Relaxed surfaces of InSbSn3 (R3m)

Miller indices refer to the conventional cell with roughly a = 4.6 Å, c = 56.6 Å. A slab's termination, or an adsorbate's site, needn't be the most stable one. Unless it was free, the lattice is the bulk crystal's, which may come from another functional.

A (10-11) slab (12 In, 12 Sb and 36 Sn atoms), relaxed in r2SCAN+rVV10 with the first 24 atoms held:
60
Lattice="9.2427 0 0 -2.3107 18.9 0 0 0 26.1178" pbc="T T F"
In 0 1.401 10.963
In 4.621 1.401 10.963
Sn 2.311 17.489 11.162
Sn 6.932 17.489 11.162
Sn 2.311 9.035 11.76
Sn 6.932 9.035 11.76
Sb 2.311 6.215 11.96
Sb 6.932 6.215 11.96
Sn 0 16.639 12.56
Sn 4.621 16.639 12.56
Sn 0 13.817 12.76
Sn 4.621 13.817 12.76
In 0 5.355 13.358
In 4.621 5.355 13.358
Sb 0 2.56 13.556
Sb 4.621 2.56 13.556
Sn 2.311 12.971 14.157
Sn 6.932 12.971 14.157
Sn 2.311 10.148 14.357
Sn 6.932 10.148 14.357
In 2.311 1.683 14.956
In 6.932 1.683 14.956
Sn 0 17.772 15.154
Sn 4.621 17.772 15.154
Sn 4.595 18.735 7.454
Sb 0.013 5.638 7.746
Sb 4.594 5.635 7.713
Sn 3.839 8.377 7.906
Sn 6.851 13.667 8.173
Sn 2.415 16.877 8.364
Sn 1.072 8.072 8.546
Sn 6.441 16.622 8.487
Sn -0.273 17.989 8.475
In 2.354 4.973 9.279
In 6.903 5.089 9.271
Sb 2.304 1.868 9.354
Sn 2.331 14.197 9.377
Sb 6.934 2.109 9.491
Sn -0.201 12.962 10.029
Sn 4.778 12.811 10.07
Sn 4.599 9.882 10.27
Sn -0.008 10.027 10.331
Sn 4.643 9.532 15.935
Sb 4.624 6.493 16.015
Sb 0.003 6.556 15.991
Sn -0.023 9.617 15.955
Sn 2.311 16.906 16.606
Sn 6.931 17.048 16.605
In 2.283 5.056 16.671
In 6.964 5.063 16.681
Sn 6.948 14.172 16.836
Sn 2.314 13.963 16.868
Sn -0.081 12.594 17.582
Sn 4.721 12.634 17.611
In 4.613 0.684 17.795
In 0.001 0.796 17.811
Sb 2.33 2.479 17.812
Sb 6.907 2.48 17.801
Sn -0.855 10.121 18.68
Sn 5.376 10.122 18.675

A (10-11) slab (12 In, 12 Sb and 36 Sn atoms), relaxed in r2SCAN+rVV10 with the first 24 atoms held:
60
Lattice="9.2427 0 0 -2.3107 18.9 0 0 0 26.3167" pbc="T T F"
In 2.311 1.683 11.162
In 6.932 1.683 11.162
Sn 0 17.772 11.361
Sn 4.621 17.772 11.361
Sn 0 9.317 11.959
Sn 4.621 9.317 11.959
Sb 0 6.497 12.159
Sb 4.621 6.497 12.159
Sn 2.311 16.921 12.759
Sn 6.932 16.921 12.759
Sn 2.311 14.099 12.958
Sn 6.932 14.099 12.958
In 2.311 5.638 13.557
In 6.932 5.638 13.557
Sb 2.311 2.842 13.755
Sb 6.932 2.842 13.755
Sn 0 13.254 14.356
Sn 4.621 13.254 14.356
Sn 0 10.431 14.555
Sn 4.621 10.431 14.555
In 0 1.966 15.154
In 4.621 1.966 15.154
Sn 2.311 18.054 15.353
Sn 6.932 18.054 15.353
Sn -2.016 17.196 6.816
Sb 6.923 5.975 7.839
Sb 2.394 5.949 7.877
Sn 6.198 8.725 8.03
In 0.132 0.72 8.14
Sn 4.706 13.715 8.368
Sn 2.719 18.224 8.562
Sn 3.446 8.385 8.653
Sn 0.176 16.761 8.719
Sn 5.115 16.589 8.776
In 0.017 5.727 9.41
Sb 4.632 2.111 9.476
In 4.728 5.31 9.489
Sn 0.119 14.035 9.496
Sb -0.006 2.817 9.907
Sn 2.639 13.039 10.299
Sn 6.805 12.995 10.282
Sn 6.934 10.099 10.46
Sn 2.298 10.194 10.522
Sn 2.299 9.702 16.085
Sn 6.942 9.786 16.105
Sb 2.31 6.734 16.216
Sb 6.938 6.813 16.176
Sn 0.019 14.871 16.793
Sn 4.622 17.543 16.868
In -0.057 5.318 17.03
In 4.681 5.316 17.024
Sn 4.639 14.558 17.019
Sn 0.002 17.721 17.041
Sn 2.174 13.188 17.552
Sn 7.103 13.213 17.591
In 6.927 1.497 17.91
Sb 0.287 2.708 17.919
Sb 4.325 2.707 17.921
Sn 1.496 10.685 18.664
Sn 7.731 10.7 18.71

A (0 1 -1 20) slab (10 In, 10 Sb and 30 Sn atoms), relaxed in r2SCAN+rVV10 with the first 10 atoms held:
50
Lattice="4.6214 0 0 0 32.67 0 0 0 23.603" pbc="T T F"
Sn 2.311 4.072 11.793
Sn 0 5.705 11.792
Sn 2.311 10.606 11.793
Sn 0 12.242 11.797
In 2.311 17.137 11.789
Sb 0 18.788 11.814
In 2.311 23.674 11.793
Sb 0 25.316 11.804
Sn 2.311 30.216 11.803
Sn 0 31.84 11.791
Sn 0 6.16 6.731
Sn 2.311 16.684 6.716
Sn 2.311 10.254 6.867
Sb 0 25.563 6.943
Sb 0 32.143 6.965
Sn 0 18.108 7.645
Sn 2.311 4.744 7.652
Sn 0 11.647 7.831
In 2.311 24.179 7.784
In 2.311 30.766 7.785
Sn 2.311 2.529 9.41
Sn 0 7.273 9.416
Sn 2.311 15.59 9.409
In 0 20.319 9.405
In 0 26.898 9.44
Sn 0 0.87 9.474
Sn 2.311 8.993 9.459
Sn 0 13.911 9.489
Sb 2.311 21.978 9.497
Sb 2.311 28.554 9.511
Sn 0 0.744 14.148
Sn 2.311 2.428 14.136
Sn 0 7.384 14.099
Sn 2.311 9.004 14.137
Sb 2.311 15.469 14.074
Sb 2.311 22.066 14.115
Sn 2.311 28.6 14.143
In 0 13.817 14.194
In 0 20.372 14.19
Sn 0 26.876 14.183
Sn 0 5.11 15.755
In 2.311 17.631 15.841
Sn 2.311 24.316 15.805
Sn 0 31.099 15.778
In 2.311 11.163 15.943
Sn 2.311 3.733 16.718
Sb 0 12.565 16.744
Sb 0 19.01 16.678
Sn 0 25.645 16.824
Sn 2.311 29.74 16.803

A (01-15) slab (6 In, 6 Sb and 18 Sn atoms), relaxed in r2SCAN+rVV10 with the first 10 atoms held:
30
Lattice="4.6214 0 0 2.3107 19.9981 0 0 0 22.8344" pbc="T T F"
Sb 4.621 4.005 10.948
Sn 2.311 7.989 10.943
Sn 4.621 11.99 10.944
Sn 2.311 15.995 10.945
Sb 2.311 0.016 10.952
In 2.311 2.658 11.887
Sn 4.621 6.67 11.891
Sn 2.311 10.657 11.887
Sn 4.621 14.657 11.887
In 2.311 18.652 11.886
Sn 2.311 13.241 6.695
Sb 4.621 1.439 6.881
Sb 2.311 5.265 6.899
Sn 4.621 9.425 7.82
Sn 4.621 17.485 7.916
In 4.621 4.032 8.046
In 2.311 0.395 8.088
Sn 2.311 7.801 8.072
Sn 4.621 12.241 8.1
Sn 2.311 15.813 8.056
Sn 4.621 6.409 14.732
Sn 4.621 14.228 14.712
Sb 2.311 2.922 14.787
Sn 2.311 10.82 14.784
Sb 2.311 18.639 14.794
Sn 4.621 9.211 14.994
In 4.621 17.015 15.031
In 4.621 1.396 15.11
Sn 2.311 5.487 16.204
Sn 2.311 13.349 16.181

A (10-14) slab (12 In, 12 Sb and 36 Sn atoms), relaxed in r2SCAN+rVV10 with the first 20 atoms held:
60
Lattice="9.2427 0 0 0 19.5935 0 0 0 25.1251" pbc="T T F"
Sn 0 10.06 11.022
Sn 4.621 10.06 11.022
Sn 2.311 14.963 11.021
Sn 6.932 14.963 11.021
In 2.311 2.441 11.792
In 6.932 2.441 11.792
Sn 0 7.337 11.793
Sn 4.621 7.337 11.793
Sn 0 14.415 12.562
Sn 4.621 14.415 12.562
Sb 2.311 19.338 12.556
Sb 6.932 19.338 12.556
Sn 2.311 6.807 13.329
Sn 6.932 6.807 13.329
Sn 0 11.693 13.333
Sn 4.621 11.693 13.333
Sb 2.311 4.087 14.099
Sb 6.932 4.087 14.099
In 0 18.765 14.104
In 4.621 18.765 14.104
Sn 3.07 9.08 7.069
Sn 6.105 9.093 7.068
Sn 4.53 15.089 7.172
In 4.779 1.035 7.387
In 7.727 0.714 8.317
Sn 9.099 14.708 8.322
Sn 2.386 6.807 8.548
Sn 6.791 6.822 8.543
Sn 2.467 13.486 8.621
Sn 6.535 13.456 8.633
Sb 0.003 17.64 8.554
Sb 4.606 17.796 8.561
Sn 2.316 10.638 9.404
Sn 6.91 10.625 9.401
Sn 9.204 5.624 9.472
Sn 4.597 5.39 9.588
Sb 4.627 2.61 10.142
Sb 9.236 2.819 10.112
In 6.878 17.642 10.268
In 2.332 17.665 10.256
Sn 4.575 16.04 14.836
Sn 9.145 16.037 14.831
Sn 6.941 11.183 14.954
Sn 2.297 11.467 14.987
Sn 2.066 8.678 15.608
In 4.593 3.528 15.715
In 0.042 3.72 15.765
Sn 7.151 8.353 15.779
Sn 4.477 7.532 16.446
Sn 2.243 15.6 16.41
Sb 0.116 0.739 16.53
Sb 4.605 0.662 16.58
Sn 8.166 13.325 16.61
Sn 6.817 15.858 16.59
In 7.034 18.767 16.944
In 2.313 18.498 17.002
Sn 1.705 12.918 17.529
Sn 0.158 7.929 17.608
Sb 3.813 5.241 17.9
Sb 0.917 5.149 18.068

A (11-20) slab (10 In, 10 Sb and 30 Sn atoms), relaxed in r2SCAN+rVV10:
50
Lattice="8.0044 0 0 2.6681 18.8528 0 0 0 23.5827" pbc="T T F"
Sn 7.825 9.809 6.749
Sn 5.182 13.588 6.793
Sn 2.531 17.28 6.776
Sb 5.256 2.357 6.887
Sb 2.572 6.184 6.919
In 7.699 1.145 7.682
In 5.024 5.002 7.69
Sn 2.342 8.856 7.707
Sn 7.654 12.518 7.74
Sn 5.014 16.297 7.756
In 4.162 1.527 9.39
In 1.472 5.275 9.399
Sn 6.883 9.049 9.385
Sn 4.198 12.814 9.407
Sn 9.558 16.571 9.412
Sb 1.465 2.455 9.465
Sb 6.801 6.217 9.493
Sn 4.193 9.971 9.491
Sn 9.499 13.732 9.476
Sn 6.86 17.546 9.472
In 8.138 1.522 11.791
Sb 5.436 2.439 11.791
In 5.456 5.256 11.791
Sb 2.759 6.18 11.791
Sn 2.795 9.013 11.791
Sn 8.111 9.938 11.791
Sn 8.117 12.776 11.791
Sn 5.441 13.742 11.791
Sn 5.483 16.585 11.791
Sn 2.792 17.527 11.791
Sb 1.465 2.455 14.118
Sb 6.801 6.217 14.09
Sn 4.193 9.971 14.092
Sn 9.499 13.732 14.107
Sn 6.86 17.546 14.111
In 4.162 1.527 14.192
In 1.472 5.275 14.183
Sn 6.883 9.049 14.198
Sn 4.198 12.814 14.175
Sn 9.558 16.571 14.171
Sn 7.654 12.518 15.842
Sn 5.014 16.297 15.827
In 7.699 1.145 15.901
In 5.024 5.002 15.893
Sn 2.342 8.856 15.876
Sb 5.256 2.357 16.696
Sb 2.572 6.184 16.664
Sn 7.825 9.809 16.833
Sn 5.182 13.588 16.79
Sn 2.531 17.28 16.807

A (01-12) slab (12 In, 12 Sb and 36 Sn atoms), relaxed in r2SCAN+rVV10 with the first 24 atoms held:
60
Lattice="9.2427 0 0 0 19.0407 0 0 0 25.8313" pbc="T T F"
In 0 3.633 10.736
In 4.621 3.633 10.736
Sn 2.311 15.958 11.133
Sn 6.932 15.958 11.133
In 2.311 18.749 11.528
In 6.932 18.749 11.528
Sn 0 12.032 11.925
Sn 4.621 12.032 11.925
Sn 0 14.833 12.321
Sn 4.621 14.833 12.321
Sn 2.311 8.11 12.717
Sn 6.932 8.11 12.717
Sn 2.311 10.913 13.113
Sn 6.932 10.913 13.113
Sb 0 4.206 13.512
Sb 4.621 4.206 13.512
Sn 0 7.005 13.908
Sn 4.621 7.005 13.908
Sb 2.311 0.297 14.306
Sb 6.932 0.297 14.306
In 2.311 3.072 14.699
In 6.932 3.072 14.699
Sn 0 15.397 15.095
Sn 4.621 15.397 15.095
Sn 0.054 15.803 6.591
Sn 4.616 15.782 6.597
Sn 2.275 12.456 7.552
In 0.007 18.069 8.163
In 4.657 18.064 8.155
Sn 0.027 8.412 8.29
Sn 6.959 15.282 8.339
Sn 2.336 15.227 8.4
Sn 7.051 12.467 8.75
Sn 4.454 11.364 9.149
Sn 0.274 11.137 9.2
Sb 2.314 4.53 9.349
Sb 6.933 4.544 9.344
Sn 4.661 8.531 9.468
Sn 2.138 7.297 9.941
Sn 7.175 7.303 9.951
Sb 4.622 0.802 10.317
Sb 9.242 0.803 10.325
In 0.07 18.214 15.555
In 4.551 18.216 15.555
Sn 2.309 14.041 15.76
Sn 6.935 11.792 15.875
Sn 2.3 11.23 15.992
Sn 4.808 10.014 16.482
Sn 9.048 10.03 16.561
Sn 6.929 14.555 16.688
Sn 4.673 7.209 16.772
Sn 9.177 7.216 16.772
Sb 2.307 3.932 17.443
Sb 6.931 3.505 17.523
In 0.171 2.184 17.983
In 4.446 2.186 17.981
Sb 0.86 18.562 18.337
Sb 3.76 18.563 18.337
Sn 6.929 6.333 18.381
Sn 2.303 6.694 18.35

A (10-17) slab (12 In, 12 Sb and 36 Sn atoms), relaxed in r2SCAN+rVV10 with the first 20 atoms held:
60
Lattice="9.2427 0 0 -2.3107 21.0389 0 0 0 24.5629" pbc="T T F"
Sn 0 9.874 10.756
Sn 4.621 9.874 10.756
In 2.311 0.496 10.935
In 6.932 0.496 10.935
Sn 0 14.442 11.471
Sn 4.621 14.442 11.471
Sn 2.311 5.071 11.647
Sn 6.932 5.071 11.647
Sb 0 19.024 12.179
Sb 4.621 19.024 12.179
Sn 2.311 9.622 12.37
Sn 6.932 9.622 12.37
Sb 2.311 2.538 12.902
Sb 6.932 2.538 12.902
Sn 2.311 14.186 13.087
Sn 6.932 14.186 13.087
Sn 2.311 7.086 13.626
Sn 6.932 7.086 13.626
In 2.311 18.744 13.807
In 6.932 18.744 13.807
Sn 6.993 8.845 7.138
Sn 2.355 11.979 7.474
Sn 0.742 3.281 7.854
Sn 3.843 3.264 7.893
Sn 2.381 9.071 8.076
In 1.419 19.422 8.223
In -1.439 19.471 8.213
Sb 6.881 16.877 8.43
Sn 6.973 11.44 8.52
Sb 2.318 16.812 8.505
Sn -0.076 7.806 8.797
Sn 4.823 7.794 8.79
Sb 0.003 0.895 9.331
Sb 4.621 0.86 9.324
Sn 0.237 12.426 9.438
Sn 4.458 12.414 9.45
Sn 0.007 5.161 9.946
Sn 4.622 5.16 9.952
In -0.056 16.93 10.14
In 4.632 17.025 10.139
Sn 2.268 11.647 14.35
Sn 6.891 11.507 14.451
In -0.059 2.628 14.588
In 4.679 2.621 14.586
Sn 7.179 16.149 15.164
Sn 2.068 16.154 15.157
Sn 4.68 6.943 15.285
Sn -0.059 6.976 15.287
Sb 2.666 20.918 15.803
Sb 6.555 20.917 15.807
Sn 4.507 12.122 16.03
Sn 0.024 12.236 15.985
Sn 4.628 15.123 15.975
In -0.011 20.691 15.982
Sn 5.551 9.495 16.616
Sn -0.808 9.553 16.625
Sb 5.476 4.524 16.656
Sb 8.407 4.54 16.66
In 4.603 18.549 16.671
Sn -0.006 15.125 16.979

A (0 1 -1 11) slab (8 In, 8 Sb and 24 Sn atoms), relaxed in r2SCAN+rVV10 with the first 14 atoms held:
40
Lattice="4.6214 0 0 2.3107 23.891 0 0 0 26.8064" pbc="T T F"
Sn 2.311 20.516 11.425
Sn 2.311 12.029 11.582
Sn 4.621 10.478 12.065
Sb 4.621 2.003 12.23
In 2.311 0.416 12.685
Sn 4.621 15.825 12.846
Sn 2.311 14.262 13.32
Sb 2.311 5.789 13.486
In 4.621 4.215 13.952
Sn 2.311 19.624 14.112
Sn 4.621 18.058 14.584
Sn 4.621 9.571 14.74
Sn 2.311 8.019 15.223
Sb 4.621 23.436 15.389
Sb 2.311 10.9 6.934
Sn 4.621 14.465 7.905
In 4.621 9.84 8.11
Sn 4.621 22.906 8.163
Sn 4.621 0.574 8.716
Sb 2.311 4.631 8.713
Sn 2.311 13.013 8.896
In 4.621 3.311 9.652
Sn 4.621 16.436 9.998
Sn 2.311 18.057 10.106
Sb 4.621 8.201 10.391
In 2.311 6.557 10.74
Sn 4.621 22.095 10.913
In 2.311 21.834 15.943
Sn 2.311 13.482 16.056
Sn 4.621 11.78 16.519
In 2.311 2.028 16.622
Sb 4.621 3.623 16.788
Sn 4.621 16.692 17.102
Sn 2.311 7.098 17.901
In 4.621 19.368 18.121
Sn 2.311 15.38 18.216
Sb 2.311 20.936 18.61
Sn 2.311 9.803 18.808
Sn 4.621 5.672 18.909
Sn 4.621 11.449 19.391

A (11-23) slab (10 In, 10 Sb and 30 Sn atoms), relaxed in r2SCAN+rVV10 with the first 20 atoms held:
50
Lattice="8.0044 0 0 -1.3341 18.9939 0 0 0 25.6948" pbc="T T F"
In 0 0.832 10.725
Sb 5.336 1.797 10.843
In 5.336 4.579 11.184
Sb 2.668 5.528 11.3
Sn 2.668 8.334 11.644
Sn 0 9.255 11.757
Sn 0 12.064 12.101
Sn 5.336 12.999 12.216
Sn 5.336 15.807 12.56
Sn 2.668 16.747 12.675
In 4.002 0.551 13.018
Sb 1.334 1.516 13.137
In 1.334 4.298 13.477
Sb 6.67 5.247 13.594
Sn 6.67 8.053 13.938
Sn 4.002 8.974 14.051
Sn 4.002 11.783 14.395
Sn 1.334 12.718 14.509
Sn 1.334 15.526 14.854
Sn 6.67 16.466 14.969
Sn 5.311 13.084 7.263
Sn 1.062 9.33 7.551
Sn 2.661 17.043 7.811
Sn -0.201 11.814 8.135
Sb 1.11 1.912 8.317
Sn 5.07 15.651 8.528
Sb 6.43 5.755 8.803
In 3.584 0.684 8.921
Sn 6.67 8.591 9.316
Sn 3.755 9.475 9.254
In 0.875 4.497 9.367
Sn 4.078 12.284 9.787
Sn 1.418 13.27 9.944
Sn 1.404 16.092 10.203
Sn 6.718 17.012 10.388
In 0.037 0.292 15.387
Sb 5.338 1.213 15.418
In 5.306 3.998 15.781
Sb 2.698 5.127 15.823
Sn -0.57 11.497 16.153
Sn 0.201 8.768 16.416
Sn 4.805 15.02 16.522
Sn 3.089 7.882 16.55
In 2.174 18.774 17.032
Sn 4.87 12.204 17.162
Sn 5.995 7.304 17.344
In 0.911 3.68 17.43
Sn 2.324 15.947 17.548
Sb 1.091 0.941 17.96
Sb 6.416 4.701 18.309

A (11-26) slab (10 In, 10 Sb and 30 Sn atoms), relaxed in r2SCAN+rVV10 with the first 18 atoms held:
50
Lattice="8.0044 0 0 2.6681 19.411 0 0 0 25.3404" pbc="T T F"
Sb 2.668 4.859 10.765
Sn 9.339 15.467 10.986
Sn 6.67 16.387 11.211
Sn 2.668 7.605 11.438
Sn 8.004 8.506 11.658
In 6.67 19.125 11.882
Sb 1.334 0.659 12.114
Sn 8.004 11.255 12.332
Sn 5.336 12.17 12.557
In 1.334 3.38 12.781
Sb 6.67 4.309 13.009
Sn 5.336 14.917 13.23
Sn 2.668 15.837 13.456
Sn 6.67 7.055 13.682
Sn 4.002 7.956 13.903
In 2.668 18.574 14.127
Sb 5.336 0.108 14.358
Sn 4.002 10.704 14.577
Sb 1.107 1.55 7.373
Sn 8.993 9.236 7.487
Sn 5.418 13.23 7.711
Sb 6.524 5.417 8.207
In 5.899 19.278 8.282
Sn 7.755 11.656 8.375
Sn 5.647 16.276 8.515
In 0.93 4.03 8.692
Sn 6.683 8.177 9.123
Sn 3.754 9.061 9.187
Sn 3.117 17.012 9.493
In 7.869 0.354 9.635
Sb 5.217 1.251 9.841
Sn 4.203 11.799 9.983
Sn 9.505 12.715 10.329
In 5.399 4.076 10.431
Sn 9.328 11.674 14.858
In 5.28 2.835 15.046
Sb 2.665 3.917 15.247
Sn 9.51 14.43 15.598
Sn 6.749 15.213 15.706
In 6.249 17.96 15.854
Sn 8.242 7.563 16.139
Sn 7.308 10.268 16.246
Sn 3.125 6.61 16.356
In 0.859 2.259 16.689
Sn 6.049 5.935 16.847
Sb 3.742 18.745 16.793
Sn 4.668 13.896 17.07
Sn 4.786 10.992 17.393
Sb 6.401 3.229 17.636
Sn 2.739 15.856 17.865

A (20-25) slab (12 In, 12 Sb and 36 Sn atoms), relaxed in r2SCAN+rVV10 with the first 30 atoms held:
60
Lattice="4.6214 0 0 -2.3107 38.2911 0 0 0 25.6757" pbc="T T F"
In 0 1.383 10.624
Sn 2.311 9.058 10.621
Sn 0 16.704 10.623
In 2.311 24.362 10.623
Sn 0 32.02 10.623
Sb 2.311 6.275 11.113
Sn 0 13.919 11.116
Sb 2.311 21.603 11.111
Sn 0 29.233 11.116
Sn 2.311 36.898 11.115
In 0 5.565 12.593
Sn 2.311 13.223 12.593
In 0 20.877 12.594
Sn 2.311 28.552 12.591
Sn 0 36.198 12.593
Sb 0 2.806 13.082
Sn 2.311 10.436 13.086
Sn 0 18.101 13.085
Sb 2.311 25.769 13.084
Sn 0 33.413 13.086
In 2.311 2.08 14.565
Sn 0 9.755 14.562
Sn 2.311 17.401 14.564
In 0 25.059 14.564
Sn 2.311 32.717 14.564
Sb 0 6.972 15.054
Sn 2.311 14.616 15.057
Sb 0 22.3 15.052
Sn 2.311 29.931 15.057
Sn 0 37.596 15.056
Sb 0.001 7.623 6.972
Sb 0.001 23.008 7.028
In 2.312 6.577 8.28
In 2.312 21.883 8.306
Sn -0.001 27.851 8.305
Sn 0 12.534 8.454
Sn 2.311 14.205 8.451
Sn 2.312 35.625 8.483
Sn 0.001 37.346 8.474
Sn 2.31 29.484 8.712
Sn 2.311 17.103 8.884
Sn 2.31 32.512 8.888
Sb 2.311 1.838 8.964
Sn 0 9.643 9.05
Sb 0 25.027 9.095
Sn 2.311 37.104 16.63
In 2.311 6.415 16.676
Sn 0 14.183 16.743
In 2.311 21.764 16.657
Sn 0 29.456 16.76
Sn 0.001 32.535 17.046
Sn 0.001 17.226 17.084
Sb 2.313 3.43 17.174
Sn 0.001 11.059 17.23
Sn 2.312 18.906 17.244
Sb 0.004 26.282 17.16
Sn 2.311 9.343 17.348
Sn 2.312 34.221 17.279
In 0.002 1.703 17.424
In 2.314 24.57 17.482

A (01-18) slab (6 In, 6 Sb and 18 Sn atoms), relaxed in r2SCAN+rVV10 with the first 12 atoms held:
30
Lattice="4.6214 0 0 0 21.6641 0 0 0 24.7863" pbc="T T F"
Sn 2.311 2.688 10.653
Sn 2.311 18.932 10.651
Sn 0 1.207 11.347
Sb 0 6.645 11.36
In 2.311 5.141 12.041
Sb 2.311 10.574 12.051
In 0 9.084 12.74
Sn 0 14.498 12.739
Sn 2.311 13.034 13.443
Sn 2.311 18.438 13.437
Sn 0 0.717 14.136
Sn 0 16.961 14.133
Sb 2.311 8.813 7.562
Sn 2.311 3.221 7.841
Sn 0 4.826 8.167
Sb 0 12.505 8.266
In 0 7.703 8.654
In 2.311 11.136 9.214
Sn 2.311 16.368 9.534
Sn 0 20.43 9.83
Sn 0 14.789 9.857
Sb 2.311 4.906 14.959
Sn 2.311 20.895 14.969
In 0 3.321 15.083
Sb 0 9.072 15.659
In 2.311 7.534 15.817
Sn 2.311 12.647 16.28
Sn 0 15.67 16.648
Sn 0 11.365 17.465
Sn 2.311 14.92 18.13

A (1 0 -1 10) slab (8 In, 8 Sb and 24 Sn atoms), relaxed in r2SCAN+rVV10 with the first 20 atoms held:
40
Lattice="4.6214 0 0 0 23.0955 0 0 0 25.792" pbc="T T F"
Sb 2.311 1.156 10.444
Sn 2.311 15.006 10.449
Sb 2.311 19.642 10.437
Sn 2.311 5.762 10.453
Sn 2.311 10.382 10.452
In 0 1.146 12.085
Sn 0 5.775 12.078
Sn 0 10.384 12.085
Sn 0 15.003 12.085
In 0 19.618 12.088
Sb 0 3.468 13.711
Sn 0 8.074 13.72
Sn 0 12.694 13.719
Sn 0 17.317 13.716
Sb 0 21.954 13.704
Sn 2.311 8.087 15.345
In 2.311 3.458 15.352
Sn 2.311 12.696 15.352
Sn 2.311 17.315 15.352
In 2.311 21.93 15.355
Sb 0 22.382 7.032
Sb 0 16.822 7.107
Sn 0 6.605 7.889
Sn 0 1.893 8.045
Sn 0 14.183 8.05
Sn 2.311 3.498 8.614
Sn 2.311 12.651 8.625
Sn 2.311 8.123 8.663
In 2.311 21.928 8.72
In 2.311 17.303 8.781
Sb 2.311 1.162 17.044
Sb 2.311 5.805 17.027
Sn 2.311 14.999 17.021
Sn 2.311 10.35 17.156
Sn 2.311 19.655 17.153
Sn 0 11.932 17.92
Sn 0 18.095 17.896
In 0 22.696 18.043
In 0 7.392 18.156
Sn 0 15.143 18.793
